Relaxed structures from a DFT study of Cu on Mo's site in free-standing monolayer 2H-MoSe2

They can include metastable forms and reference structures, such as a clean host or a free molecule. Learned potentials proposed many of the starting structures, and made any amorphous part.

A slab (CuMo35Se72, net moment 5 μB), relaxed in HSE06:
108
Lattice="19.6876 0 0 -9.8438 17.05 0 0 0 19" pbc="T T F"
Se 9.847 1.897 7.849
Se -1.639 4.776 7.833
Se 1.646 4.775 7.834
Se -3.28 7.588 7.849
Se 3.287 7.587 7.849
Se 6.567 7.579 7.849
Se 13.128 7.579 7.849
Se -4.912 10.416 7.849
Se -1.635 10.423 7.848
Se 1.642 10.422 7.848
Se 4.919 10.415 7.848
Se -6.527 13.242 7.833
Se 6.535 13.243 7.83
Se 0.003 13.26 7.848
Se 3.273 13.256 7.85
Se -4.885 16.088 7.834
Se -1.629 16.102 7.849
Se 1.636 16.102 7.848
Se 4.892 16.088 7.83
Se 0.004 1.939 7.882
Se 3.284 1.896 7.862
Se 6.57 1.896 7.852
Se 13.124 1.896 7.85
Se 16.412 1.897 7.861
Se 4.927 4.742 7.852
Se 8.207 4.738 7.852
Se 11.487 4.738 7.851
Se 14.767 4.743 7.85
Se 0.004 7.593 7.851
Se 9.847 7.578 7.851
Se 8.204 10.417 7.85
Se 11.491 10.417 7.851
Se -3.266 13.256 7.851
Se 9.849 13.264 7.861
Se -8.163 16.084 7.883
Se 8.173 16.085 7.884
Cu 0.006 0.007 9.501
Mo 9.848 0.003 9.501
Mo 4.933 2.848 9.502
Mo 8.209 2.843 9.501
Mo 11.485 2.843 9.5
Mo 14.761 2.848 9.5
Mo -1.663 2.922 9.501
Mo 1.67 2.921 9.502
Mo -3.279 5.699 9.501
Mo 0.004 5.701 9.501
Mo 3.286 5.699 9.502
Mo 6.567 5.688 9.501
Mo 9.847 5.685 9.501
Mo 13.128 5.688 9.5
Mo -4.919 8.526 9.501
Mo -1.639 8.534 9.501
Mo 1.646 8.534 9.501
Mo 4.926 8.527 9.501
Mo 8.205 8.525 9.5
Mo 11.49 8.524 9.501
Mo -6.547 11.36 9.501
Mo -3.272 11.363 9.501
Mo 0.004 11.369 9.501
Mo 3.28 11.363 9.5
Mo 6.554 11.362 9.5
Mo 9.847 11.359 9.5
Mo -8.144 14.148 9.501
Mo 8.152 14.147 9.499
Mo -4.905 14.202 9.501
Mo -1.63 14.208 9.501
Mo 1.637 14.208 9.5
Mo 4.913 14.203 9.499
Mo -6.479 17.036 9.502
Mo -3.265 17.046 9.502
Mo 3.273 17.045 9.5
Mo 6.484 17.036 9.499
Se 0.003 1.939 11.121
Se 3.284 1.896 11.142
Se 13.124 1.895 11.15
Se 16.411 1.896 11.139
Se 8.204 10.418 11.15
Se 3.274 13.256 11.149
Se 9.848 13.264 11.139
Se -8.163 16.083 11.12
Se 8.172 16.085 11.115
Se 6.571 1.896 11.151
Se 9.848 1.897 11.152
Se 4.928 4.742 11.151
Se 8.208 4.738 11.151
Se 11.487 4.738 11.15
Se 14.767 4.742 11.15
Se -1.64 4.776 11.169
Se 1.646 4.776 11.17
Se -3.28 7.588 11.153
Se 0.004 7.594 11.151
Se 3.287 7.588 11.153
Se 6.567 7.579 11.152
Se 9.847 7.579 11.15
Se 13.128 7.579 11.152
Se -4.912 10.415 11.153
Se -1.634 10.423 11.154
Se 1.642 10.423 11.154
Se 4.92 10.416 11.152
Se 11.49 10.417 11.15
Se -6.527 13.242 11.169
Se 6.534 13.243 11.168
Se -3.266 13.256 11.151
Se 0.004 13.26 11.154
Se -4.885 16.088 11.17
Se -1.629 16.102 11.153
Se 1.637 16.102 11.152
Se 4.893 16.087 11.168

A slab (CuMo35Se72, net moment 5 μB), relaxed in HSE06:
108
Lattice="19.6876 0 0 -9.8438 17.05 0 0 0 19" pbc="T T F"
Se 6.569 1.895 7.849
Se 9.846 1.897 7.848
Se 4.926 4.742 7.849
Se 8.206 4.738 7.85
Se -1.641 4.775 7.832
Se 1.644 4.775 7.831
Se -3.281 7.587 7.848
Se 0.002 7.593 7.85
Se 3.285 7.587 7.847
Se 6.565 7.579 7.848
Se 13.126 7.579 7.849
Se -4.914 10.415 7.848
Se -1.636 10.422 7.847
Se 1.64 10.422 7.847
Se 4.918 10.415 7.848
Se -6.529 13.242 7.831
Se 6.533 13.243 7.832
Se -3.267 13.255 7.85
Se 0.002 13.26 7.847
Se -4.887 16.087 7.831
Se -1.631 16.102 7.847
Se 1.635 16.102 7.848
Se 4.891 16.087 7.832
Se 0.001 1.937 7.881
Se 3.282 1.895 7.86
Se 13.122 1.895 7.851
Se 16.409 1.895 7.861
Se 11.486 4.738 7.85
Se 14.765 4.742 7.85
Se 9.846 7.578 7.85
Se 8.202 10.417 7.85
Se 11.489 10.417 7.85
Se 3.271 13.256 7.85
Se 9.846 13.263 7.861
Se -8.166 16.083 7.88
Se 8.17 16.084 7.882
Cu 0.004 0.002 9.5
Mo 9.846 0.002 9.5
Mo 4.932 2.848 9.499
Mo 8.208 2.842 9.499
Mo 11.484 2.842 9.5
Mo 14.759 2.848 9.5
Mo -1.665 2.921 9.5
Mo 1.669 2.92 9.499
Mo -3.28 5.698 9.5
Mo 0.002 5.701 9.5
Mo 3.284 5.699 9.499
Mo 6.565 5.687 9.499
Mo 9.846 5.685 9.5
Mo 13.126 5.687 9.5
Mo -4.921 8.526 9.5
Mo -1.641 8.534 9.5
Mo 1.644 8.534 9.5
Mo 4.924 8.526 9.5
Mo 8.203 8.524 9.5
Mo 11.488 8.524 9.5
Mo -6.549 11.36 9.5
Mo -3.274 11.363 9.5
Mo 0.002 11.368 9.5
Mo 3.278 11.363 9.5
Mo 6.553 11.361 9.5
Mo 9.846 11.359 9.5
Mo -8.147 14.148 9.5
Mo 8.151 14.148 9.5
Mo -4.906 14.202 9.499
Mo -1.632 14.208 9.5
Mo 1.635 14.208 9.5
Mo 4.91 14.202 9.5
Mo -6.481 17.035 9.499
Mo -3.267 17.045 9.499
Mo 3.271 17.045 9.5
Mo 6.484 17.035 9.5
Se 0.002 1.937 11.118
Se 3.282 1.895 11.138
Se 6.569 1.895 11.149
Se 16.409 1.896 11.139
Se 4.926 4.742 11.149
Se 8.206 4.738 11.149
Se 11.485 4.738 11.15
Se 0.002 7.593 11.15
Se 9.845 7.578 11.149
Se 8.202 10.417 11.15
Se 11.489 10.417 11.15
Se -3.268 13.256 11.15
Se 9.846 13.263 11.139
Se -8.165 16.083 11.118
Se 8.17 16.084 11.118
Se 9.845 1.897 11.151
Se 13.122 1.895 11.15
Se 14.765 4.742 11.15
Se -1.64 4.775 11.168
Se 1.644 4.775 11.167
Se -3.281 7.587 11.152
Se 3.285 7.587 11.152
Se 6.565 7.578 11.151
Se 13.126 7.579 11.151
Se -4.914 10.415 11.152
Se -1.637 10.422 11.153
Se 1.64 10.422 11.153
Se 4.918 10.415 11.152
Se -6.529 13.242 11.168
Se 6.533 13.242 11.169
Se 0.002 13.26 11.153
Se 3.271 13.256 11.15
Se -4.887 16.087 11.167
Se -1.631 16.102 11.152
Se 1.634 16.102 11.152
Se 4.891 16.087 11.169

A slab (CuMo35Se72, charge +1, net moment 4 μB), relaxed in HSE06:
108
Lattice="19.6876 0 0 -9.8438 17.05 0 0 0 19" pbc="T T F"
Se 9.855 1.897 7.847
Se 13.139 1.894 7.847
Se 8.216 4.737 7.849
Se 11.495 4.733 7.85
Se 14.776 4.729 7.847
Se -1.634 4.782 7.835
Se 1.659 4.795 7.829
Se 4.938 4.75 7.849
Se -3.282 7.588 7.849
Se 0.002 7.601 7.848
Se 3.289 7.594 7.846
Se 6.57 7.576 7.848
Se 9.852 7.571 7.849
Se 13.131 7.572 7.847
Se -4.924 10.422 7.85
Se -1.645 10.429 7.848
Se 1.635 10.426 7.847
Se 4.914 10.409 7.846
Se 8.202 10.403 7.849
Se 6.524 13.22 7.829
Se -6.556 13.26 7.835
Se -0.008 13.265 7.848
Se 3.265 13.252 7.848
Se -4.915 16.102 7.835
Se -1.641 16.108 7.85
Se 1.634 16.103 7.849
Se 4.888 16.079 7.834
Se 3.304 1.913 7.853
Se 6.579 1.899 7.85
Se 16.444 1.876 7.865
Se 0.037 1.984 7.864
Se 11.491 10.407 7.85
Se 9.842 13.236 7.853
Se -3.286 13.267 7.855
Se 8.148 16.03 7.864
Se -8.244 16.129 7.914
Mo 3.338 0.018 9.503
Mo 6.563 0.002 9.502
Mo 9.844 0.006 9.501
Cu 19.459 0.134 9.499
Mo 8.219 2.843 9.501
Mo 11.498 2.837 9.5
Mo 14.783 2.835 9.499
Mo -1.608 2.919 9.499
Mo 1.702 2.938 9.5
Mo 4.944 2.857 9.502
Mo -3.277 5.69 9.499
Mo 0.007 5.709 9.5
Mo 3.295 5.709 9.501
Mo 6.575 5.687 9.501
Mo 9.855 5.68 9.501
Mo 13.138 5.679 9.5
Mo -4.924 8.526 9.501
Mo -1.642 8.538 9.5
Mo 1.645 8.537 9.5
Mo 4.927 8.525 9.501
Mo 8.209 8.516 9.501
Mo 11.494 8.515 9.501
Mo 6.55 11.346 9.5
Mo 9.845 11.343 9.501
Mo -6.562 11.369 9.502
Mo -3.285 11.37 9.501
Mo -0.005 11.373 9.501
Mo 3.276 11.362 9.5
Mo 8.153 14.11 9.5
Mo -4.934 14.218 9.502
Mo -1.643 14.215 9.501
Mo 1.632 14.208 9.5
Mo 4.907 14.194 9.5
Mo 11.501 14.154 9.502
Mo 3.281 17.047 9.499
Mo 6.514 16.988 9.498
Se 16.444 1.876 11.132
Se 0.036 1.983 11.135
Se 9.84 13.236 11.15
Se -3.286 13.267 11.149
Se 8.148 16.032 11.134
Se -8.243 16.128 11.092
Se 3.303 1.914 11.15
Se 6.579 1.9 11.153
Se 9.856 1.897 11.154
Se 13.14 1.894 11.151
Se 8.216 4.737 11.153
Se 11.496 4.732 11.151
Se 14.776 4.728 11.151
Se -1.634 4.781 11.164
Se 1.659 4.795 11.171
Se 4.938 4.751 11.153
Se -3.282 7.587 11.151
Se 0.002 7.601 11.152
Se 3.289 7.594 11.155
Se 6.57 7.576 11.154
Se 9.852 7.571 11.153
Se 13.132 7.571 11.154
Se -4.923 10.421 11.153
Se -1.645 10.428 11.154
Se 1.636 10.426 11.154
Se 4.914 10.409 11.155
Se 8.201 10.403 11.153
Se 11.491 10.406 11.153
Se 6.523 13.22 11.171
Se -6.556 13.259 11.17
Se -0.007 13.265 11.154
Se 3.266 13.253 11.152
Se -4.915 16.102 11.17
Se -1.64 16.108 11.153
Se 1.635 16.104 11.151
Se 4.889 16.079 11.164

A slab (CuMo35Se72, charge -1, net moment 4 μB), relaxed in HSE06:
108
Lattice="19.6876 0 0 -9.8438 17.05 0 0 0 19" pbc="T T F"
Se -1.645 4.781 7.831
Se 1.644 4.777 7.837
Se -3.286 7.586 7.848
Se -0.003 7.593 7.849
Se 3.279 7.586 7.847
Se 13.122 7.576 7.85
Se -4.917 10.411 7.848
Se -1.643 10.418 7.846
Se 1.631 10.418 7.846
Se 4.905 10.409 7.846
Se -6.526 13.235 7.831
Se 3.256 13.247 7.847
Se 6.516 13.229 7.838
Se -3.27 13.251 7.849
Se -0.006 13.253 7.846
Se -4.884 16.086 7.837
Se -1.634 16.097 7.847
Se 1.623 16.093 7.846
Se 4.871 16.079 7.838
Se 8.115 16.053 7.843
Se 3.278 1.893 7.866
Se 6.566 1.893 7.852
Se 9.844 1.893 7.851
Se 13.124 1.889 7.85
Se 16.423 1.871 7.87
Se -0.003 1.96 7.856
Se 4.922 4.74 7.852
Se 8.204 4.737 7.852
Se 11.485 4.735 7.851
Se 14.767 4.732 7.851
Se 6.562 7.579 7.851
Se 9.843 7.579 7.851
Se 8.198 10.422 7.85
Se 11.481 10.423 7.851
Se 9.831 13.288 7.87
Se -8.146 16.068 7.856
Cu 0.367 0.207 9.503
Mo 4.93 2.846 9.501
Mo 8.206 2.841 9.5
Mo 11.484 2.839 9.5
Mo 14.763 2.837 9.499
Mo -1.655 2.932 9.5
Mo 1.657 2.924 9.501
Mo -3.284 5.7 9.5
Mo -0.002 5.707 9.5
Mo 3.282 5.702 9.5
Mo 6.563 5.686 9.5
Mo 9.844 5.684 9.5
Mo 13.126 5.683 9.5
Mo -1.646 8.532 9.5
Mo 1.637 8.532 9.5
Mo 4.916 8.523 9.5
Mo 8.201 8.526 9.5
Mo 11.484 8.526 9.5
Mo 14.764 8.524 9.5
Mo 6.536 11.346 9.499
Mo -6.55 11.356 9.5
Mo -3.277 11.359 9.5
Mo -0.007 11.363 9.5
Mo 3.265 11.357 9.5
Mo 9.839 11.367 9.499
Mo -8.132 14.151 9.5
Mo -4.902 14.195 9.5
Mo -1.636 14.202 9.5
Mo 1.624 14.199 9.5
Mo 4.886 14.188 9.499
Mo 8.122 14.168 9.498
Mo -6.482 17.023 9.501
Mo -3.264 17.042 9.5
Mo -0.004 17.046 9.5
Mo 3.25 17.038 9.499
Mo 6.486 17 9.498
Se 3.278 1.893 11.136
Se 6.567 1.893 11.149
Se 9.845 1.893 11.149
Se 13.125 1.889 11.148
Se 16.422 1.869 11.128
Se -0.004 1.962 11.146
Se 4.923 4.74 11.149
Se 8.204 4.737 11.148
Se 11.485 4.735 11.148
Se 14.767 4.732 11.148
Se 6.562 7.58 11.149
Se 9.843 7.579 11.148
Se 13.122 7.576 11.149
Se 8.198 10.422 11.148
Se 11.481 10.423 11.148
Se 9.83 13.288 11.128
Se -8.144 16.066 11.147
Se 8.119 16.055 11.15
Se -1.645 4.781 11.169
Se 1.644 4.778 11.165
Se -3.286 7.586 11.152
Se -0.004 7.593 11.151
Se 3.279 7.587 11.153
Se -4.918 10.411 11.152
Se -1.643 10.418 11.153
Se 1.631 10.418 11.153
Se 4.905 10.41 11.153
Se -6.526 13.235 11.169
Se 3.257 13.247 11.152
Se 6.517 13.23 11.159
Se -3.269 13.25 11.151
Se -0.006 13.253 11.153
Se -4.883 16.085 11.164
Se -1.634 16.096 11.153
Se 1.624 16.093 11.154
Se 4.872 16.079 11.159

A slab (CuMo35Se72, charge +2, net moment 3 μB), relaxed in r2SCAN+rVV10:
108
Lattice="19.822 0 0 -9.911 17.1663 0 0 0 19" pbc="T T F"
Se 3.283 1.904 7.846
Se 6.603 1.912 7.839
Se 9.911 1.91 7.836
Se 13.219 1.912 7.84
Se 16.539 1.903 7.847
Se -1.661 4.829 7.826
Se 1.661 4.83 7.826
Se 4.96 4.767 7.838
Se 8.26 4.764 7.841
Se 11.562 4.764 7.841
Se 14.862 4.767 7.839
Se -3.31 7.642 7.84
Se 3.31 7.642 7.84
Se 6.609 7.622 7.837
Se 9.911 7.617 7.839
Se 13.213 7.622 7.837
Se 0 7.657 7.838
Se -4.955 10.485 7.838
Se -1.653 10.5 7.84
Se 1.653 10.501 7.84
Se 4.955 10.485 7.839
Se 8.255 10.467 7.839
Se 11.566 10.468 7.839
Se -6.592 13.328 7.825
Se 6.592 13.328 7.825
Se 9.911 13.31 7.835
Se -3.302 13.352 7.842
Se 0 13.359 7.839
Se 3.302 13.353 7.843
Se -4.946 16.202 7.829
Se -1.653 16.219 7.843
Se 1.654 16.22 7.844
Se 4.946 16.202 7.831
Se 0 2.026 7.853
Se -8.272 16.187 7.887
Se 8.272 16.188 7.888
Mo 6.596 0.008 9.499
Mo 9.911 0.011 9.5
Mo 13.225 0.008 9.501
Cu 0.001 0.178 9.501
Mo 4.949 2.861 9.5
Mo 8.259 2.857 9.5
Mo 11.563 2.857 9.5
Mo 14.873 2.861 9.501
Mo -1.662 2.953 9.501
Mo 1.663 2.953 9.5
Mo 3.314 5.734 9.5
Mo 6.606 5.718 9.5
Mo 9.911 5.715 9.5
Mo 13.216 5.718 9.5
Mo 16.508 5.734 9.5
Mo 0 5.752 9.5
Mo -1.655 8.595 9.5
Mo 1.655 8.595 9.5
Mo 4.963 8.582 9.5
Mo 8.259 8.567 9.5
Mo 11.564 8.567 9.5
Mo 14.859 8.582 9.5
Mo -3.307 11.445 9.5
Mo 3.308 11.445 9.5
Mo 6.606 11.431 9.5
Mo 9.911 11.413 9.5
Mo 13.216 11.431 9.5
Mo 0 11.453 9.5
Mo 8.245 14.221 9.5
Mo 11.578 14.221 9.499
Mo -4.961 14.304 9.5
Mo -1.651 14.31 9.5
Mo 1.652 14.31 9.5
Mo 4.962 14.304 9.501
Mo -6.576 17.14 9.499
Mo 6.575 17.141 9.501
Se -8.273 16.189 11.11
Se 8.273 16.188 11.111
Se 3.284 1.903 11.153
Se 6.603 1.912 11.16
Se 9.911 1.91 11.163
Se 13.218 1.912 11.161
Se 16.539 1.903 11.154
Se 0 2.029 11.15
Se -1.661 4.83 11.175
Se 1.661 4.83 11.174
Se 4.96 4.767 11.161
Se 8.26 4.764 11.159
Se 11.562 4.765 11.159
Se 14.862 4.768 11.162
Se -3.31 7.642 11.16
Se 3.31 7.642 11.16
Se 6.609 7.621 11.162
Se 9.911 7.617 11.161
Se 13.213 7.622 11.162
Se 0 7.657 11.162
Se -4.955 10.485 11.161
Se -1.653 10.501 11.16
Se 1.653 10.501 11.16
Se 4.955 10.485 11.161
Se 8.255 10.467 11.161
Se 11.567 10.468 11.16
Se -6.592 13.328 11.175
Se 6.593 13.328 11.175
Se 9.912 13.31 11.165
Se -3.302 13.352 11.157
Se 0 13.359 11.161
Se 3.302 13.352 11.158
Se -4.946 16.202 11.169
Se -1.654 16.219 11.156
Se 1.653 16.22 11.157
Se 4.946 16.202 11.171

A slab (CuMo35Se72, charge +2, net moment 3 μB), relaxed in rev-vdW-DF2:
108
Lattice="19.8217 0 0 -9.9108 17.1661 0 0 0 19" pbc="T T F"
Se 3.285 1.905 7.828
Se 6.603 1.912 7.823
Se 9.911 1.91 7.82
Se 13.219 1.912 7.824
Se 16.537 1.905 7.829
Se 0 2.037 7.829
Se -1.661 4.829 7.812
Se 1.661 4.829 7.812
Se 4.96 4.768 7.822
Se 8.26 4.763 7.824
Se 11.562 4.763 7.825
Se 14.862 4.767 7.823
Se -3.31 7.642 7.824
Se 3.31 7.643 7.824
Se 6.609 7.62 7.821
Se 9.911 7.615 7.823
Se 13.213 7.62 7.821
Se 0 7.658 7.823
Se -4.957 10.485 7.823
Se -1.654 10.501 7.824
Se 1.654 10.501 7.824
Se 4.957 10.485 7.824
Se 8.255 10.464 7.823
Se 11.566 10.464 7.823
Se -6.595 13.327 7.808
Se 6.595 13.327 7.808
Se 9.911 13.303 7.814
Se -3.305 13.353 7.827
Se 0 13.36 7.824
Se 3.305 13.354 7.828
Se -4.952 16.204 7.816
Se -1.655 16.22 7.828
Se 1.655 16.22 7.828
Se 4.952 16.204 7.817
Se -8.277 16.18 7.871
Se 8.276 16.181 7.873
Mo 6.595 0.008 9.499
Mo 9.911 0.012 9.5
Mo 13.226 0.009 9.501
Cu 0.001 0.204 9.501
Mo -1.664 2.946 9.501
Mo 1.664 2.946 9.5
Mo 4.947 2.861 9.5
Mo 8.258 2.856 9.5
Mo 11.563 2.856 9.5
Mo 14.874 2.861 9.501
Mo 3.316 5.734 9.5
Mo 6.606 5.717 9.5
Mo 9.911 5.713 9.5
Mo 13.216 5.717 9.5
Mo 16.506 5.734 9.5
Mo 0 5.753 9.5
Mo -1.656 8.596 9.5
Mo 1.656 8.596 9.5
Mo 4.964 8.581 9.5
Mo 8.258 8.565 9.5
Mo 11.564 8.565 9.5
Mo 14.857 8.581 9.5
Mo -3.309 11.445 9.5
Mo 3.309 11.445 9.5
Mo 6.609 11.431 9.5
Mo 9.911 11.41 9.5
Mo 13.213 11.432 9.5
Mo 0 11.453 9.5
Mo 8.253 14.212 9.5
Mo 11.569 14.212 9.5
Mo -4.967 14.304 9.5
Mo -1.653 14.311 9.5
Mo 1.653 14.311 9.5
Mo 4.967 14.304 9.5
Mo -6.588 17.147 9.499
Mo 6.587 17.148 9.501
Se -8.278 16.181 11.125
Se 8.278 16.181 11.127
Se 3.285 1.905 11.171
Se 6.603 1.912 11.176
Se 9.911 1.91 11.179
Se 13.218 1.912 11.177
Se 16.537 1.905 11.173
Se 0 2.04 11.174
Se -1.661 4.83 11.189
Se 1.662 4.83 11.188
Se 4.96 4.768 11.177
Se 8.26 4.763 11.175
Se 11.562 4.764 11.175
Se 14.862 4.768 11.178
Se -3.31 7.643 11.176
Se 3.31 7.643 11.175
Se 6.609 7.62 11.179
Se 9.911 7.615 11.177
Se 13.213 7.62 11.179
Se 0 7.658 11.177
Se -4.957 10.486 11.176
Se -1.654 10.502 11.175
Se 1.654 10.501 11.175
Se 4.957 10.485 11.177
Se 8.255 10.464 11.177
Se 11.566 10.464 11.176
Se -6.595 13.328 11.192
Se 6.596 13.327 11.192
Se 9.911 13.303 11.186
Se -3.305 13.353 11.172
Se 0 13.36 11.176
Se 3.305 13.353 11.173
Se -4.952 16.204 11.183
Se -1.655 16.22 11.172
Se 1.655 16.22 11.172
Se 4.952 16.204 11.184

A slab (CuMo80Se162, charge +2, net moment 3 μB), relaxed in r2SCAN+rVV10:
243
Lattice="29.733 0 0 -14.8665 25.7495 0 0 0 19" pbc="T T F"
Se 3.285 1.906 7.847
Se 6.605 1.915 7.84
Se 9.911 1.912 7.84
Se 13.215 1.91 7.842
Se 16.519 1.91 7.842
Se 19.822 1.912 7.84
Se 23.129 1.915 7.841
Se 26.448 1.906 7.848
Se -1.663 4.833 7.828
Se 1.663 4.834 7.828
Se 4.964 4.774 7.841
Se 8.264 4.772 7.842
Se 11.565 4.77 7.841
Se 14.867 4.768 7.841
Se 18.168 4.769 7.841
Se 21.469 4.772 7.843
Se 24.769 4.773 7.841
Se -3.315 7.649 7.842
Se 3.315 7.65 7.842
Se 6.615 7.635 7.84
Se 9.915 7.629 7.841
Se 13.216 7.626 7.841
Se 16.517 7.626 7.841
Se 19.818 7.629 7.841
Se 23.118 7.635 7.84
Se 0 7.662 7.841
Se -4.962 10.499 7.841
Se -1.655 10.505 7.841
Se 1.655 10.505 7.841
Se 4.962 10.499 7.841
Se 8.263 10.49 7.841
Se 11.565 10.484 7.841
Se 14.867 10.482 7.841
Se 18.168 10.484 7.841
Se 21.47 10.49 7.841
Se 9.912 13.343 7.841
Se 13.215 13.338 7.841
Se 16.518 13.338 7.841
Se 19.821 13.343 7.841
Se -6.61 13.352 7.841
Se -3.306 13.358 7.842
Se 0 13.36 7.842
Se 3.306 13.358 7.842
Se 6.61 13.352 7.841
Se -8.259 16.205 7.841
Se -4.957 16.214 7.842
Se -1.653 16.218 7.843
Se 1.653 16.218 7.843
Se 4.957 16.214 7.842
Se 8.259 16.205 7.841
Se 11.561 16.195 7.841
Se 14.867 16.191 7.841
Se 18.172 16.195 7.841
Se 13.211 19.043 7.841
Se 16.522 19.043 7.841
Se -9.909 19.057 7.841
Se -6.609 19.072 7.842
Se -3.306 19.078 7.843
Se 0 19.079 7.843
Se 3.306 19.078 7.843
Se 6.609 19.071 7.842
Se 9.909 19.057 7.841
Se -11.548 21.905 7.826
Se -8.259 21.929 7.845
Se -4.958 21.938 7.842
Se -1.653 21.94 7.843
Se 1.653 21.94 7.843
Se 4.958 21.938 7.842
Se 8.259 21.929 7.845
Se 11.548 21.905 7.826
Se 14.866 21.889 7.836
Se -9.902 24.783 7.831
Se -6.611 24.801 7.844
Se -3.306 24.801 7.843
Se 0 24.8 7.842
Se 3.306 24.801 7.843
Se 6.612 24.801 7.845
Se 9.902 24.783 7.832
Se 0 2.026 7.857
Se -13.226 24.769 7.889
Se 13.225 24.768 7.89
Mo 6.595 0.008 9.499
Mo 9.907 0.007 9.5
Mo 13.213 0.004 9.5
Mo 16.52 0.004 9.5
Mo 19.826 0.007 9.5
Mo 23.139 0.008 9.501
Cu -0.009 0.169 9.501
Mo 4.95 2.864 9.5
Mo 8.257 2.862 9.5
Mo 11.561 2.864 9.5
Mo 14.867 2.863 9.5
Mo 18.172 2.864 9.5
Mo 21.476 2.862 9.5
Mo 24.784 2.863 9.501
Mo -1.667 2.957 9.501
Mo 1.667 2.957 9.5
Mo -3.316 5.739 9.5
Mo 3.316 5.739 9.5
Mo 6.61 5.727 9.5
Mo 9.914 5.723 9.5
Mo 13.216 5.721 9.5
Mo 16.517 5.721 9.5
Mo 19.819 5.723 9.5
Mo 23.123 5.727 9.5
Mo 0 5.755 9.5
Mo -1.658 8.599 9.5
Mo 1.658 8.599 9.5
Mo 4.967 8.593 9.5
Mo 8.264 8.583 9.5
Mo 11.565 8.579 9.5
Mo 14.867 8.578 9.5
Mo 18.168 8.579 9.5
Mo 21.469 8.583 9.5
Mo 24.766 8.592 9.5
Mo 6.612 11.446 9.5
Mo 9.914 11.438 9.5
Mo 13.216 11.435 9.5
Mo 16.517 11.435 9.5
Mo 19.819 11.438 9.5
Mo 23.121 11.446 9.5
Mo -3.308 11.45 9.5
Mo 0 11.452 9.5
Mo 3.308 11.45 9.5
Mo -4.959 14.307 9.5
Mo -1.653 14.31 9.5
Mo 1.653 14.31 9.5
Mo 4.959 14.307 9.5
Mo 8.262 14.3 9.5
Mo 11.563 14.292 9.5
Mo 14.867 14.289 9.5
Mo 18.17 14.292 9.5
Mo 21.471 14.3 9.5
Mo 13.213 17.144 9.5
Mo 16.52 17.144 9.5
Mo -6.611 17.165 9.5
Mo -3.307 17.17 9.5
Mo 0 17.172 9.5
Mo 3.307 17.17 9.5
Mo 6.611 17.165 9.5
Mo 9.912 17.153 9.5
Mo 19.821 17.153 9.5
Mo -8.265 20.021 9.5
Mo -4.961 20.031 9.5
Mo -1.653 20.033 9.5
Mo 1.653 20.033 9.5
Mo 4.961 20.031 9.5
Mo 8.264 20.02 9.5
Mo 11.561 20.008 9.5
Mo 14.866 19.993 9.5
Mo 18.172 20.008 9.5
Mo 13.2 22.8 9.5
Mo 16.532 22.8 9.5
Mo -9.92 22.884 9.5
Mo -6.612 22.892 9.5
Mo -3.308 22.894 9.5
Mo 0 22.894 9.5
Mo 3.308 22.894 9.5
Mo 6.612 22.892 9.5
Mo 9.92 22.884 9.501
Mo -11.529 25.726 9.499
Mo 11.529 25.725 9.501
Se 0 2.029 11.146
Se -13.228 24.771 11.108
Se 13.226 24.769 11.11
Se 3.285 1.906 11.153
Se 6.605 1.915 11.159
Se 9.911 1.912 11.159
Se 13.215 1.91 11.158
Se 16.519 1.91 11.158
Se 19.822 1.912 11.159
Se 23.128 1.915 11.16
Se 26.448 1.906 11.154
Se -1.663 4.834 11.173
Se 1.663 4.834 11.172
Se 4.964 4.774 11.159
Se 8.264 4.772 11.157
Se 11.565 4.77 11.159
Se 14.867 4.768 11.159
Se 18.168 4.769 11.159
Se 21.469 4.772 11.158
Se 24.769 4.774 11.16
Se -3.315 7.649 11.158
Se 3.315 7.65 11.158
Se 6.615 7.635 11.16
Se 9.915 7.629 11.159
Se 13.216 7.626 11.159
Se 16.517 7.626 11.159
Se 19.818 7.629 11.159
Se 23.118 7.635 11.16
Se 0 7.662 11.159
Se -4.962 10.499 11.159
Se -1.655 10.505 11.159
Se 1.655 10.505 11.159
Se 4.962 10.499 11.159
Se 8.263 10.49 11.159
Se 11.565 10.484 11.159
Se 14.867 10.482 11.159
Se 18.168 10.484 11.159
Se 21.47 10.49 11.159
Se 9.912 13.343 11.159
Se 13.215 13.338 11.159
Se 16.518 13.338 11.159
Se 19.821 13.343 11.159
Se -6.61 13.352 11.159
Se -3.306 13.358 11.158
Se 0 13.36 11.158
Se 3.306 13.358 11.158
Se 6.61 13.352 11.159
Se -8.259 16.205 11.159
Se -4.957 16.214 11.158
Se -1.653 16.218 11.157
Se 1.653 16.218 11.157
Se 4.957 16.214 11.158
Se 8.259 16.205 11.159
Se 11.561 16.195 11.159
Se 14.867 16.191 11.159
Se 18.172 16.195 11.159
Se 13.211 19.043 11.159
Se 16.522 19.043 11.159
Se -9.909 19.057 11.159
Se -6.609 19.072 11.158
Se -3.306 19.078 11.157
Se 0 19.079 11.157
Se 3.306 19.078 11.157
Se 6.609 19.071 11.158
Se 9.909 19.057 11.159
Se -11.548 21.906 11.174
Se -8.259 21.929 11.155
Se -4.958 21.938 11.158
Se -1.653 21.94 11.157
Se 1.653 21.94 11.157
Se 4.958 21.938 11.158
Se 8.259 21.929 11.156
Se 11.548 21.905 11.174
Se 14.867 21.889 11.164
Se -9.902 24.783 11.168
Se -6.612 24.801 11.155
Se -3.306 24.801 11.157
Se 0 24.8 11.158
Se 3.306 24.801 11.157
Se 6.611 24.801 11.156
Se 9.901 24.783 11.17
